Relaxed structures from a DFT study of F at the coincidence interface of Ir(111) with O-terminated α-quartz SiO2(0001)

They can include metastable forms and reference structures, such as a clean host or a free molecule. Learned potentials proposed many of the starting structures, and made any amorphous part.

A periodic cell (FIr78O48Si20), relaxed in r2SCAN with the first 25 atoms held:
147
Lattice="9.5154 2.3545 0 -6.7967 7.0634 0 0.8996 0.0481 23.8872" pbc="T T T"
Ir -0.681 1.996 0.01
Ir 1.991 2.03 0.013
Ir 4.711 2.02 0.024
Ir 7.373 2.006 0.012
Ir -2.09 4.313 0.049
Ir -0.788 6.667 0.036
Ir 4.712 6.738 0.035
Ir 0.621 4.396 0.058
Si 3.661 5.939 20.969
Si 1.976 1.242 21.064
Si 6.921 3.018 21.11
Si -1.114 5.531 21.125
O 3.867 4.544 21.793
O -5.101 6.904 21.824
O 6.925 4.425 21.892
O 2.847 6.952 21.947
O -1.066 4.178 21.991
O 1.692 2.418 22.22
O -1.355 6.789 22.16
O 6.952 1.861 22.285
Ir 4.201 4.455 23.779
Ir -5.232 6.776 23.821
Ir 6.935 4.45 23.862
Ir -2.529 6.747 23.866
Ir 2.864 6.812 23.873
Ir 3.345 1.249 2.137
Ir 4.699 3.606 2.127
Ir 7.434 3.605 2.117
Ir -4.807 5.965 2.136
Ir 0.636 5.966 2.125
Ir 2 8.315 2.118
Ir 0.638 1.228 2.193
Ir -0.724 3.585 2.199
Ir 2.016 3.604 2.183
Ir -2.097 5.926 2.21
Ir 6.055 5.934 2.178
Ir 3.337 5.955 2.153
Ir -0.726 8.299 2.228
Ir -2.081 2.797 4.365
Ir 0.649 2.795 4.398
Ir 3.359 2.794 4.373
Ir 6.079 2.795 4.39
Ir 8.801 2.799 4.371
Ir -0.72 5.148 4.379
Ir 4.711 5.143 4.384
Ir -3.439 5.163 4.39
Ir 2.003 5.152 4.389
Ir -4.805 7.499 4.377
Ir -2.074 7.508 4.41
Ir 0.647 7.507 4.384
Ir 3.362 7.496 4.407
Ir -0.716 2.01 6.616
Ir 2.009 2.012 6.614
Ir 4.727 2.016 6.606
Ir 7.445 2.021 6.612
Ir -2.067 4.353 6.625
Ir 0.648 4.365 6.608
Ir 3.372 4.366 6.621
Ir 6.082 4.37 6.597
Ir -6.149 6.72 6.61
Ir -3.424 6.712 6.624
Ir -0.698 6.731 6.603
Ir 2.008 6.712 6.615
Ir 4.727 6.714 6.6
Ir 0.646 1.217 8.836
Ir 3.385 1.234 8.839
Ir -0.728 3.56 8.823
Ir 4.725 3.558 8.813
Ir 7.468 3.567 8.821
Ir -4.789 5.948 8.787
Ir -2.065 5.937 8.841
Ir 0.668 5.924 8.831
Ir 6.119 5.93 8.814
Ir -0.694 8.255 8.85
Ir 1.993 3.566 8.877
Ir 3.379 5.896 8.869
Ir 2.02 8.248 8.862
Ir 2.036 0.466 10.938
Ir 6.125 2.772 10.94
Ir 8.832 2.734 10.968
Ir 0.587 2.813 11.005
Ir 3.391 2.815 10.988
Ir 2.033 5.133 11.017
Ir 4.819 5.102 10.962
Ir -3.434 5.208 10.967
Ir -0.731 5.165 10.953
Ir -2.023 7.517 11.038
Ir 0.667 7.474 11.038
Ir 3.441 7.485 10.985
Ir -2.059 2.844 11.284
O 4.796 7.469 12.664
O -0.608 2.764 12.817
O 5.99 5.177 12.81
F 2.116 0.531 12.86
O 9.056 2.507 12.879
O 3.426 2.877 12.917
O 1.973 5.1 12.957
O 0.658 7.388 12.993
O -2.008 7.647 12.993
Si -0.414 1.445 13.84
Si 4.298 1.879 13.85
Si 5.497 6.466 13.754
Si 1.031 6.067 13.856
O 5.539 2.761 14.41
O -0.276 5.249 14.355
O -2.846 4.92 14.503
O 0.902 1.806 14.673
O 4.445 5.873 14.792
O 7.974 3.491 14.933
O 3.488 1.41 15.16
O 1.89 6.49 15.159
Si -1.495 5.089 15.398
Si 6.612 2.946 15.589
Si 1.991 1.25 15.713
Si 3.228 5.907 15.848
O -5.054 6.766 16.108
O -1.398 3.734 16.277
O 2.978 4.41 16.385
O -1.461 6.347 16.422
O -0.055 8.608 16.377
O 6.298 4.12 16.671
O 1.839 2.124 17.063
O 3.588 6.877 17.078
Si -0.663 7.447 17.321
Si 7.311 5.192 17.362
Si 3.969 8.387 17.465
Si 2.421 3.518 17.615
O 0.607 6.808 18.104
O 2.712 9.186 18.07
O -1.101 2.13 18.293
O 6.366 6.11 18.272
O 1.219 4.295 18.367
O -1.729 8.053 18.378
O 3.636 3.21 18.624
O -4.399 6.008 18.607
Si 9.179 3.324 19.089
Si 1.226 5.722 19.128
Si 4.45 2.068 19.411
Si -3.561 4.852 19.366
O 2.758 5.932 19.615
O 0.986 1.535 19.824
O -2.24 5.524 19.987
O 8.233 2.733 20.245
O 5.644 2.815 20.178
O 3.487 1.356 20.503
O 0.326 5.733 20.455
O 5.111 6.523 20.556

A periodic cell (FIr78O48Si20), relaxed in r2SCAN with the first 25 atoms held:
147
Lattice="9.5154 2.3545 0 -6.7967 7.0634 0 0.8996 0.0481 23.8872" pbc="T T T"
Ir -0.681 1.996 0.01
Ir 1.991 2.03 0.013
Ir 4.711 2.02 0.024
Ir 7.373 2.006 0.012
Ir -2.09 4.313 0.049
Ir -0.788 6.667 0.036
Ir 4.712 6.738 0.035
Ir 0.621 4.396 0.058
Si 3.661 5.939 20.969
Si 1.976 1.242 21.064
Si 6.921 3.018 21.11
Si -1.114 5.531 21.125
O 3.867 4.544 21.793
O -5.101 6.904 21.824
O 6.925 4.425 21.892
O 2.847 6.952 21.947
O -1.066 4.178 21.991
O 1.692 2.418 22.22
O -1.355 6.789 22.16
O 6.952 1.861 22.285
Ir 4.201 4.455 23.779
Ir -5.232 6.776 23.821
Ir 6.935 4.45 23.862
Ir -2.529 6.747 23.866
Ir 2.864 6.812 23.873
Ir 3.341 1.248 2.135
Ir 4.693 3.603 2.122
Ir 7.429 3.606 2.115
Ir -4.812 5.965 2.135
Ir 0.633 5.964 2.125
Ir 3.332 5.953 2.149
Ir 1.996 8.313 2.117
Ir 0.632 1.227 2.19
Ir -0.731 3.586 2.199
Ir 2.007 3.601 2.184
Ir -2.103 5.926 2.211
Ir 6.047 5.934 2.173
Ir -0.733 8.3 2.228
Ir -2.098 2.793 4.365
Ir 0.637 2.794 4.392
Ir 3.351 2.794 4.372
Ir 6.066 2.795 4.393
Ir 8.785 2.797 4.367
Ir -0.733 5.147 4.377
Ir 4.701 5.14 4.386
Ir -3.451 5.158 4.387
Ir 1.991 5.151 4.383
Ir -4.816 7.498 4.37
Ir -2.085 7.51 4.407
Ir 0.632 7.508 4.38
Ir 3.347 7.493 4.397
Ir -0.721 2.008 6.606
Ir 1.992 2.009 6.609
Ir 4.703 2.006 6.624
Ir 7.425 2.016 6.616
Ir -2.088 4.347 6.62
Ir 0.632 4.36 6.603
Ir 3.346 4.363 6.607
Ir 6.061 4.363 6.603
Ir -6.167 6.715 6.595
Ir -3.44 6.71 6.614
Ir -0.717 6.715 6.587
Ir 1.986 6.707 6.605
Ir 4.705 6.714 6.599
Ir -4.813 5.926 8.748
Ir 0.615 1.214 8.802
Ir 3.358 1.225 8.835
Ir -0.751 3.559 8.813
Ir 4.705 3.554 8.846
Ir 7.438 3.563 8.83
Ir -2.084 5.937 8.829
Ir 0.647 5.918 8.825
Ir 6.097 5.921 8.821
Ir 1.996 8.237 8.843
Ir 1.976 3.554 8.877
Ir 3.354 5.882 8.865
Ir -0.716 8.247 8.859
Ir 1.983 0.458 10.923
Ir 8.838 2.725 10.94
Ir 6.106 2.761 10.917
Ir -0.753 5.159 10.943
Ir 0.563 2.79 11.006
Ir 3.338 2.782 11.013
Ir 2.009 5.118 11.013
Ir 4.77 5.134 10.969
Ir -3.466 5.24 10.951
Ir 0.661 7.449 11.025
Ir -2.069 7.496 11.041
Ir 3.418 7.491 10.975
Ir -2.096 2.875 11.232
O 4.813 7.665 12.703
O 9.273 2.499 12.849
O -0.711 2.72 12.796
F 6.148 2.734 12.819
O 5.917 5.298 12.757
O 3.398 2.808 12.946
O 1.913 5.051 12.95
O 0.656 7.365 12.98
O -2.036 7.589 12.989
Si 5.432 6.55 13.749
Si -0.578 1.397 13.812
Si 0.961 6.021 13.837
Si 4.192 1.76 13.904
O -0.37 5.209 14.292
O -2.924 4.899 14.609
O 7.673 3.417 14.727
O 4.33 5.883 14.689
O 0.646 1.759 14.778
O 3.136 0.993 14.855
O 5.102 2.552 14.985
O 1.788 6.399 15.174
Si -1.525 5.097 15.418
Si 1.789 1.085 15.688
Si 6.49 2.905 15.696
Si 3.151 5.784 15.784
O -5.385 6.635 16.109
O 2.919 4.262 16.256
O -1.392 3.784 16.36
O -1.418 6.415 16.36
O 0.107 8.638 16.523
O 6.309 4.164 16.708
O 1.933 1.961 17.034
O 3.547 6.647 17.078
Si -0.591 7.424 17.341
Si 7.457 5.082 17.395
Si 2.452 3.397 17.545
Si 3.978 8.14 17.47
O -0.874 1.791 17.961
O 0.638 6.678 18.078
O 1.27 4.174 18.339
O -4.149 5.692 18.29
O -1.651 7.998 18.424
O 2.883 8.835 18.41
O 3.7 3.147 18.53
O 6.741 5.809 18.631
Si 9.261 3.169 19.076
Si 1.247 5.602 19.11
Si 4.477 2.037 19.399
Si -3.443 4.716 19.365
O 2.759 5.842 19.626
O 0.993 1.52 19.818
O -2.272 5.586 20.031
O 5.629 2.81 20.201
O 8.208 2.784 20.214
O 0.321 5.646 20.422
O 3.479 1.355 20.481
O 5.084 6.553 20.522

A periodic cell (FIr78O48Si20), relaxed in r2SCAN with the first 25 atoms held:
147
Lattice="9.5154 2.3545 0 -6.7967 7.0634 0 0.8996 0.0481 23.8872" pbc="T T T"
Ir -0.681 1.996 0.01
Ir 1.991 2.03 0.013
Ir 4.711 2.02 0.024
Ir 7.373 2.006 0.012
Ir -2.09 4.313 0.049
Ir -0.788 6.667 0.036
Ir 4.712 6.738 0.035
Ir 0.621 4.396 0.058
Si 3.661 5.939 20.969
Si 1.976 1.242 21.064
Si 6.921 3.018 21.11
Si -1.114 5.531 21.125
O 3.867 4.544 21.793
O -5.101 6.904 21.824
O 6.925 4.425 21.892
O 2.847 6.952 21.947
O -1.066 4.178 21.991
O 1.692 2.418 22.22
O -1.355 6.789 22.16
O 6.952 1.861 22.285
Ir 4.201 4.455 23.779
Ir -5.232 6.776 23.821
Ir 6.935 4.45 23.862
Ir -2.529 6.747 23.866
Ir 2.864 6.812 23.873
Ir 3.33 1.256 2.137
Ir 4.681 3.613 2.118
Ir 7.417 3.605 2.12
Ir -4.824 5.969 2.136
Ir 0.619 5.97 2.127
Ir 1.985 8.317 2.119
Ir 0.62 1.233 2.189
Ir -0.743 3.588 2.202
Ir 1.997 3.608 2.183
Ir -2.115 5.93 2.209
Ir 6.034 5.941 2.172
Ir 3.32 5.958 2.151
Ir -0.749 8.304 2.235
Ir -2.121 2.808 4.366
Ir 0.611 2.805 4.396
Ir 3.321 2.803 4.373
Ir 6.036 2.807 4.389
Ir 8.762 2.809 4.365
Ir -3.477 5.171 4.392
Ir -0.759 5.158 4.382
Ir 1.966 5.163 4.387
Ir 4.676 5.156 4.388
Ir -4.842 7.506 4.373
Ir -2.113 7.518 4.41
Ir 0.609 7.515 4.385
Ir 3.326 7.503 4.406
Ir -0.769 2.022 6.619
Ir 1.959 2.021 6.616
Ir 4.672 2.031 6.613
Ir 7.385 2.032 6.611
Ir -2.128 4.368 6.627
Ir 0.598 4.381 6.6
Ir 3.324 4.373 6.608
Ir 6.025 4.38 6.592
Ir -6.201 6.73 6.595
Ir -3.475 6.731 6.618
Ir -0.76 6.744 6.61
Ir 1.954 6.724 6.613
Ir 4.676 6.736 6.622
Ir 0.583 1.244 8.772
Ir -0.798 3.588 8.809
Ir 4.65 3.578 8.829
Ir 7.388 3.588 8.812
Ir -4.869 5.939 8.83
Ir 0.592 5.939 8.823
Ir -2.144 5.958 8.838
Ir 1.928 8.279 8.823
Ir 3.289 1.23 8.881
Ir 1.937 3.583 8.863
Ir 3.31 5.904 8.871
Ir 6.054 5.945 8.852
Ir -0.783 8.275 8.851
Ir 6.055 2.8 10.943
Ir 8.733 2.779 10.944
Ir -0.811 5.188 10.946
Ir 3.273 7.473 10.937
Ir 1.852 0.501 10.986
Ir 3.302 2.818 11.017
Ir 0.514 2.861 10.965
Ir 1.946 5.132 10.994
Ir -3.532 5.248 10.983
Ir 4.735 5.155 11.008
Ir -2.127 7.547 11.037
Ir 0.562 7.508 11.036
Ir -2.14 2.863 11.28
O 0.425 0.39 12.632
O -0.61 2.767 12.809
O 5.973 5.211 12.828
O 1.828 5.059 12.917
O -3.798 5.443 12.897
F 3.226 7.346 12.858
O 3.341 2.842 12.965
O 0.59 7.435 12.998
O -2.105 7.648 12.986
Si -0.168 1.455 13.726
Si 0.984 6.098 13.833
Si 4.323 1.911 13.855
Si 5.673 6.506 13.869
O 5.616 2.77 14.317
O -0.35 5.304 14.324
O 8.168 3.121 14.561
O 1.031 1.883 14.684
O 4.403 5.954 14.675
O -2.784 4.584 14.999
O 3.576 1.439 15.207
O 1.834 6.44 15.163
Si 6.798 2.908 15.406
Si -1.345 5.048 15.559
Si 2.078 1.302 15.766
Si 3.238 5.929 15.777
O -5.017 6.822 16.122
O 6.793 1.588 16.333
O 6.648 4.207 16.365
O 3.064 4.426 16.351
O -0.977 3.764 16.484
O -1.37 6.366 16.496
O 3.597 6.899 17.008
O 1.9 2.175 17.104
Si -2.027 2.856 17.33
Si -0.618 7.534 17.331
Si 4.004 8.384 17.445
Si 2.462 3.6 17.608
O 2.747 9.159 18.083
O 6.425 6.083 18.173
O 0.635 6.948 18.175
O 1.245 4.403 18.303
O -1.732 8.158 18.327
O -1.131 2.057 18.382
O -4.358 5.963 18.573
O 3.641 3.307 18.665
Si 9.188 3.26 19.129
Si 1.232 5.793 19.131
Si -3.526 4.789 19.313
Si 4.44 2.123 19.406
O 2.762 5.978 19.618
O 0.984 1.522 19.833
O -2.224 5.479 19.968
O 5.649 2.837 20.178
O 8.248 2.664 20.285
O 3.482 1.375 20.481
O 0.328 5.732 20.455
O 5.125 6.463 20.495

A periodic cell (FIr77O48Si20), relaxed in r2SCAN with the first 25 atoms held:
146
Lattice="9.5154 2.3545 0 -6.7967 7.0634 0 0.8996 0.0481 23.8872" pbc="T T T"
Ir -0.681 1.996 0.01
Ir 1.991 2.03 0.013
Ir 4.711 2.02 0.024
Ir 7.373 2.006 0.012
Ir -2.09 4.313 0.049
Ir -0.788 6.667 0.036
Ir 4.712 6.738 0.035
Ir 0.621 4.396 0.058
Si 3.661 5.939 20.969
Si 1.976 1.242 21.064
Si 6.921 3.018 21.11
Si -1.114 5.531 21.125
O 3.867 4.544 21.793
O -5.101 6.904 21.824
O 6.925 4.425 21.892
O 2.847 6.952 21.947
O -1.066 4.178 21.991
O 1.692 2.418 22.22
O -1.355 6.789 22.16
O 6.952 1.861 22.285
Ir 4.201 4.455 23.779
Ir -5.232 6.776 23.821
Ir 6.935 4.45 23.862
Ir -2.529 6.747 23.866
Ir 2.864 6.812 23.873
Ir 3.328 1.272 2.147
Ir 4.673 3.619 2.122
Ir 7.413 3.617 2.123
Ir -4.824 5.981 2.138
Ir 0.619 5.979 2.129
Ir 1.984 8.329 2.12
Ir 0.618 1.247 2.196
Ir -0.745 3.602 2.205
Ir 1.994 3.625 2.188
Ir -2.119 5.944 2.212
Ir 3.321 5.968 2.155
Ir 6.031 5.952 2.18
Ir -0.75 8.318 2.236
Ir 1.951 0.465 4.38
Ir -2.122 2.83 4.368
Ir 0.603 2.829 4.399
Ir 3.31 2.823 4.391
Ir 6.037 2.828 4.395
Ir 8.758 2.832 4.376
Ir -3.479 5.196 4.402
Ir -0.766 5.183 4.393
Ir 1.959 5.203 4.393
Ir 4.683 5.177 4.405
Ir -2.116 7.542 4.424
Ir 0.602 7.541 4.384
Ir 3.319 7.531 4.403
Ir -0.768 2.054 6.636
Ir 1.957 2.062 6.623
Ir 4.674 2.073 6.619
Ir 7.391 2.068 6.638
Ir -2.129 4.4 6.64
Ir 0.593 4.412 6.609
Ir 3.307 4.418 6.583
Ir 6.015 4.419 6.609
Ir -6.214 6.77 6.611
Ir -3.49 6.765 6.64
Ir -0.762 6.778 6.622
Ir 1.945 6.756 6.619
Ir 4.662 6.77 6.63
Ir 0.552 1.265 8.833
Ir 4.625 3.624 8.821
Ir 7.387 3.638 8.825
Ir -4.886 5.995 8.808
Ir -2.141 6.004 8.845
Ir 0.588 5.999 8.838
Ir 6.04 6.004 8.846
Ir 3.285 1.272 8.879
Ir -0.797 3.607 8.851
Ir 1.929 3.636 8.858
Ir 3.298 5.986 8.903
Ir -0.769 8.345 8.876
Ir 1.914 8.357 8.863
Ir 5.945 2.971 10.931
Ir 1.852 0.509 10.961
Ir 0.576 2.842 10.98
Ir 3.281 2.856 10.996
Ir -0.793 5.219 10.961
Ir 1.944 5.187 11.008
Ir -3.535 5.272 10.986
Ir 4.69 5.256 11.008
Ir -2.141 7.576 11.027
Ir 3.262 7.608 10.993
Ir 0.585 7.473 11.08
Ir -2.177 2.949 11.163
F 7.573 2.384 11.976
O -0.608 2.223 12.52
O 3.32 9.209 12.477
O 6.047 5.231 12.827
O 3.501 2.918 12.933
O 1.895 4.999 12.946
O -3.922 5.437 12.903
O 0.563 7.267 13.028
O -2.126 7.628 12.973
Si -0.115 0.934 13.453
Si 4.38 1.906 13.846
Si 0.953 5.941 13.857
Si 5.667 6.492 13.856
O 1.099 1.542 14.334
O 5.704 2.691 14.331
O -0.368 5.107 14.295
O 8.301 2.787 14.518
O 4.302 6.016 14.561
O -2.826 4.567 15.02
O 3.584 1.457 15.177
O 1.769 6.357 15.188
Si 6.92 2.804 15.377
Si 2.048 1.233 15.601
Si -1.371 5.016 15.556
Si 3.219 5.906 15.75
O -4.98 6.781 16.103
O 6.815 4.18 16.236
O 3.104 4.403 16.324
O 6.842 1.583 16.423
O -1.346 6.399 16.39
O -0.983 3.816 16.561
O 1.733 2.217 16.842
O 3.608 6.873 16.969
Si -1.998 2.81 17.32
Si -0.571 7.469 17.334
Si 4.037 8.348 17.423
Si 2.443 3.507 17.507
O 0.685 6.812 18.109
O 2.788 9.105 18.098
O 6.407 5.966 18.187
O 1.292 4.292 18.325
O -1.104 2.003 18.361
O -1.642 8.014 18.419
O 3.635 3.084 18.504
O -4.306 5.902 18.527
Si 9.207 3.216 19.125
Si 1.254 5.697 19.122
Si -3.507 4.726 19.298
Si 4.47 2.041 19.397
O 2.777 5.918 19.613
O 1.005 1.497 19.812
O -2.208 5.422 19.953
O 5.642 2.843 20.162
O 8.251 2.654 20.287
O 0.329 5.706 20.437
O 3.494 1.362 20.502
O 5.124 6.462 20.498

A periodic cell (FIr77O48Si20), relaxed in r2SCAN with the first 25 atoms held:
146
Lattice="9.5154 2.3545 0 -6.7967 7.0634 0 0.8996 0.0481 23.8872" pbc="T T T"
Ir -0.681 1.996 0.01
Ir 1.991 2.03 0.013
Ir 4.711 2.02 0.024
Ir 7.373 2.006 0.012
Ir -2.09 4.313 0.049
Ir -0.788 6.667 0.036
Ir 4.712 6.738 0.035
Ir 0.621 4.396 0.058
Si 3.661 5.939 20.969
Si 1.976 1.242 21.064
Si 6.921 3.018 21.11
Si -1.114 5.531 21.125
O 3.867 4.544 21.793
O -5.101 6.904 21.824
O 6.925 4.425 21.892
O 2.847 6.952 21.947
O -1.066 4.178 21.991
O 1.692 2.418 22.22
O -1.355 6.789 22.16
O 6.952 1.861 22.285
Ir 4.201 4.455 23.779
Ir -5.232 6.776 23.821
Ir 6.935 4.45 23.862
Ir -2.529 6.747 23.866
Ir 2.864 6.812 23.873
Ir 3.338 1.255 2.14
Ir 4.691 3.612 2.118
Ir 7.429 3.606 2.122
Ir -4.82 5.97 2.139
Ir 0.628 5.971 2.128
Ir 1.992 8.323 2.121
Ir 0.635 1.231 2.199
Ir -0.731 3.591 2.201
Ir 2.009 3.609 2.184
Ir -2.106 5.931 2.212
Ir 6.044 5.939 2.172
Ir 3.333 5.96 2.153
Ir -0.734 8.305 2.229
Ir -2.1 2.811 4.362
Ir 0.632 2.81 4.39
Ir 3.344 2.805 4.377
Ir 6.058 2.807 4.394
Ir 8.781 2.819 4.372
Ir -3.454 5.171 4.385
Ir -0.736 5.159 4.388
Ir 1.982 5.157 4.392
Ir 4.696 5.154 4.388
Ir -4.807 7.503 4.386
Ir -2.086 7.518 4.41
Ir 0.63 7.515 4.383
Ir 3.34 7.495 4.421
Ir -0.743 2.015 6.609
Ir 1.984 2.032 6.611
Ir 4.703 2.028 6.617
Ir 7.42 2.031 6.626
Ir -2.085 4.38 6.633
Ir 0.618 4.385 6.625
Ir 3.353 4.381 6.616
Ir 6.058 4.385 6.596
Ir -6.178 6.74 6.589
Ir -3.455 6.739 6.619
Ir -0.724 6.743 6.613
Ir 1.986 6.729 6.617
Ir 4.715 6.74 6.615
Ir 0.62 1.26 8.763
Ir -0.744 3.615 8.812
Ir 4.698 3.582 8.821
Ir 7.439 3.603 8.82
Ir -4.803 5.948 8.777
Ir 6.11 5.965 8.824
Ir 1.99 8.255 8.839
Ir 3.346 1.238 8.866
Ir 1.96 3.601 8.873
Ir -2.063 5.939 8.897
Ir 0.617 5.924 8.88
Ir 3.36 5.905 8.872
Ir -0.727 8.242 8.872
Ir 6.122 2.802 10.938
Ir 8.778 2.752 10.935
Ir 1.905 0.526 10.952
Ir 0.563 2.822 10.952
Ir 3.338 2.813 11.011
Ir 2.028 5.134 10.992
Ir 4.808 5.135 10.985
Ir -3.558 5.35 10.965
Ir 0.644 7.499 11.016
Ir 3.384 7.483 10.954
Ir -2.084 7.575 11.006
Ir -2.06 2.678 11.4
F -1.87 4.736 11.978
O 0.347 0.249 12.679
O 4.835 7.613 12.738
O -0.526 2.706 12.805
O 5.92 5.225 12.822
O 1.842 5.058 12.908
O 3.335 2.797 12.966
O 0.604 7.39 12.96
O -2.132 7.576 12.961
Si -0.165 1.378 13.746
Si 4.317 1.847 13.832
Si 0.955 6.06 13.82
Si 5.469 6.517 13.783
O 5.624 2.698 14.276
O -0.343 5.276 14.354
O 8.14 3.153 14.621
O 1.052 1.807 14.676
O -2.909 4.872 14.667
O 4.357 5.878 14.728
O 1.831 6.477 15.118
O 3.588 1.39 15.204
Si 6.755 2.854 15.413
Si -1.499 5.091 15.442
Si 2.093 1.243 15.768
Si 3.17 5.905 15.807
O -5.014 6.764 16.121
O -1.267 3.744 16.308
O -0.022 8.576 16.309
O 6.517 4.11 16.416
O 2.948 4.41 16.368
O -1.473 6.347 16.466
O 3.556 6.869 17.031
O 1.895 2.113 17.106
Si 7.39 5.157 17.303
Si -0.65 7.467 17.308
Si 3.994 8.351 17.455
Si 2.427 3.542 17.631
O 0.611 6.835 18.11
O 2.751 9.143 18.092
O 6.376 6.003 18.225
O -1.075 2.069 18.263
O -1.711 8.117 18.345
O 1.215 4.311 18.373
O 3.653 3.266 18.635
O -4.351 5.928 18.563
Si 9.193 3.285 19.095
Si 1.223 5.743 19.133
Si -3.527 4.766 19.327
Si 4.45 2.096 19.404
O 2.757 5.949 19.613
O 0.982 1.528 19.828
O -2.211 5.454 19.952
O 8.227 2.713 20.24
O 5.64 2.827 20.186
O 3.48 1.359 20.474
O 0.328 5.754 20.462
O 5.123 6.48 20.524

A periodic cell (FIr77O48Si20), relaxed in r2SCAN with the first 25 atoms held:
146
Lattice="9.5154 2.3545 0 -6.7967 7.0634 0 0.8996 0.0481 23.8872" pbc="T T T"
Ir -0.681 1.996 0.01
Ir 1.991 2.03 0.013
Ir 4.711 2.02 0.024
Ir 7.373 2.006 0.012
Ir -2.09 4.313 0.049
Ir -0.788 6.667 0.036
Ir 4.712 6.738 0.035
Ir 0.621 4.396 0.058
Si 3.661 5.939 20.969
Si 1.976 1.242 21.064
Si 6.921 3.018 21.11
Si -1.114 5.531 21.125
O 3.867 4.544 21.793
O -5.101 6.904 21.824
O 6.925 4.425 21.892
O 2.847 6.952 21.947
O -1.066 4.178 21.991
O 1.692 2.418 22.22
O -1.355 6.789 22.16
O 6.952 1.861 22.285
Ir 4.201 4.455 23.779
Ir -5.232 6.776 23.821
Ir 6.935 4.45 23.862
Ir -2.529 6.747 23.866
Ir 2.864 6.812 23.873
Ir 3.338 1.255 2.139
Ir 4.691 3.614 2.127
Ir 7.421 3.61 2.118
Ir -4.811 5.967 2.139
Ir 0.628 5.97 2.125
Ir 1.99 8.321 2.116
Ir 0.63 1.231 2.193
Ir -0.734 3.589 2.204
Ir 2.007 3.608 2.182
Ir -2.105 5.93 2.211
Ir 6.048 5.937 2.182
Ir 3.333 5.96 2.157
Ir -0.736 8.307 2.23
Ir -2.087 2.801 4.377
Ir 0.636 2.804 4.4
Ir 3.34 2.803 4.371
Ir 6.05 2.795 4.406
Ir 8.78 2.81 4.365
Ir -3.461 5.175 4.39
Ir -0.734 5.155 4.387
Ir 1.989 5.16 4.388
Ir 4.69 5.162 4.406
Ir -4.824 7.511 4.384
Ir -2.093 7.518 4.407
Ir 0.629 7.51 4.38
Ir 3.336 7.511 4.399
Ir -0.744 2.032 6.622
Ir 1.981 2.021 6.638
Ir 4.703 2.029 6.618
Ir 7.425 2.031 6.608
Ir -2.099 4.376 6.613
Ir 0.624 4.375 6.617
Ir 3.341 4.37 6.63
Ir 6.054 4.387 6.585
Ir -6.172 6.735 6.606
Ir -3.452 6.736 6.625
Ir -0.726 6.745 6.603
Ir 1.98 6.723 6.613
Ir 4.7 6.729 6.618
Ir -0.749 3.573 8.842
Ir 4.688 3.578 8.811
Ir 7.436 3.589 8.804
Ir 0.637 5.932 8.836
Ir -4.832 5.995 8.795
Ir -2.106 5.979 8.838
Ir 6.062 5.968 8.796
Ir 1.999 8.284 8.846
Ir 0.634 1.229 8.855
Ir 3.335 1.234 8.886
Ir 1.966 3.536 8.926
Ir 3.323 5.908 8.877
Ir -0.725 8.273 8.855
Ir 6.123 2.811 10.934
Ir 8.767 2.758 10.948
Ir -3.504 5.274 10.91
Ir 3.498 2.842 11.039
Ir -2.179 2.902 11.023
Ir 1.977 5.144 11.027
Ir -0.78 5.153 10.952
Ir 4.747 5.164 10.966
Ir -2.046 7.512 11.034
Ir 0.647 7.494 11.035
Ir 3.393 7.513 10.953
Ir 0.425 2.821 11.075
F 1.944 1.62 11.79
O -4.647 5.407 12.637
O 9.272 2.48 12.777
O 5.967 5.357 12.76
O -0.313 2.754 12.969
O 3.706 3.033 12.968
O 1.998 5.155 12.961
O 0.67 7.449 12.992
O -2.099 7.654 12.981
Si 5.501 6.652 13.699
Si -0.119 1.37 13.815
Si 1.037 6.12 13.845
Si 4.535 1.963 13.855
O 5.92 2.705 14.27
O -0.284 5.302 14.284
O 1.337 1.41 14.47
O -2.834 5.015 14.524
O 4.396 6.097 14.708
O 8.336 3.411 14.993
O 3.803 1.58 15.249
O 1.843 6.535 15.182
Si -1.46 5.178 15.376
Si 6.88 2.974 15.541
Si 2.297 1.258 15.729
Si 3.243 6.055 15.828
O -1.32 3.855 16.295
O -4.633 6.829 16.322
O 3.109 4.56 16.408
O -1.367 6.455 16.369
O 6.857 1.646 16.451
O 6.45 4.219 16.501
O 1.869 2.288 16.894
O 3.579 7.052 17.037
Si 7.344 5.297 17.326
Si -0.606 7.528 17.323
Si 4.05 8.502 17.526
Si 2.475 3.62 17.561
O 9.572 2.318 17.965
O 0.631 6.88 18.146
O 6.31 6.187 18.184
O -1.136 2.252 18.349
O 1.248 4.36 18.31
O -1.721 8.088 18.359
O 3.634 3.225 18.605
O -4.497 6.017 18.809
Si 9.168 3.413 19.078
Si 1.236 5.755 19.128
Si 4.445 2.088 19.402
Si -3.573 4.833 19.393
O 2.773 5.957 19.609
O 0.972 1.586 19.845
O -2.229 5.493 19.978
O 8.216 2.747 20.197
O 5.63 2.825 20.193
O 3.479 1.361 20.483
O 0.331 5.72 20.453
O 5.15 6.443 20.58
